Relaxed crystal structures

CaVF7 (Imma), relaxed in r2SCAN+rVV10:
{"group": "Imma", "cell": {"a": 8.081, "b": 11.69, "c": 6.175}, "sites": [["Ca", "4c", 0.25, 0.25, 0.25], ["V", "4b", 0, 0, 0.5], ["F", "4e", 0, 0.25, 0.1392], ["F", "8h", 0, 0.4912, 0.7811], ["F", "16j", 0.1578, 0.3912, 0.4876]]}

CsVF6 (F-43m), relaxed in r2SCAN+rVV10:
{"group": "F-43m", "cell": {"a": 8.835}, "sites": [["V", "4a", 0, 0, 0], ["Cs", "4c", 0.25, 0.25, 0.25], ["F", "24f", 0.2016, 0, 0]]}

RbVF6 (F-43m), relaxed in r2SCAN+rVV10:
{"group": "F-43m", "cell": {"a": 8.352}, "sites": [["V", "4a", 0, 0, 0], ["Rb", "4c", 0.25, 0.25, 0.25], ["F", "24f", 0.2132, 0, 0]]}

CsVF6 (P63mc), relaxed in r2SCAN+rVV10:
{"group": "P6_3mc", "cell": {"a": 6.026, "c": 9.911}, "sites": [["Cs", "2a", 0, 0, 0.1074], ["V", "2b", "1/3", "2/3", 0.2776], ["F", "6c", 0.1923, 0.8077, 0.3779], ["F", "6c", 0.4719, 0.5281, 0.1719]]}

CsVF6 (Cmc21), relaxed in r2SCAN+rVV10:
{"group": "Cmc2_1", "cell": {"a": 6.029, "b": 9.183, "c": 10.487}, "sites": [["Cs", "4a", 0, 0.0114, 0], ["V", "4a", 0, 0.3882, 0.2046], ["F", "4a", 0, 0.2811, 0.3449], ["F", "4a", 0, 0.496, 0.0622], ["F", "8b", 0.208, 0.2754, 0.1342], ["F", "8b", 0.2121, 0.4982, 0.7677]]}

Cs2VF6 (P-3m1), relaxed in r2SCAN+rVV10:
{"group": "P-3m1", "cell": {"a": 6.123, "c": 4.856}, "sites": [["V", "1a", 0, 0, 0], ["Cs", "2d", "1/3", "2/3", 0.7015], ["F", "6i", 0.1451, 0.8549, 0.2117]]}
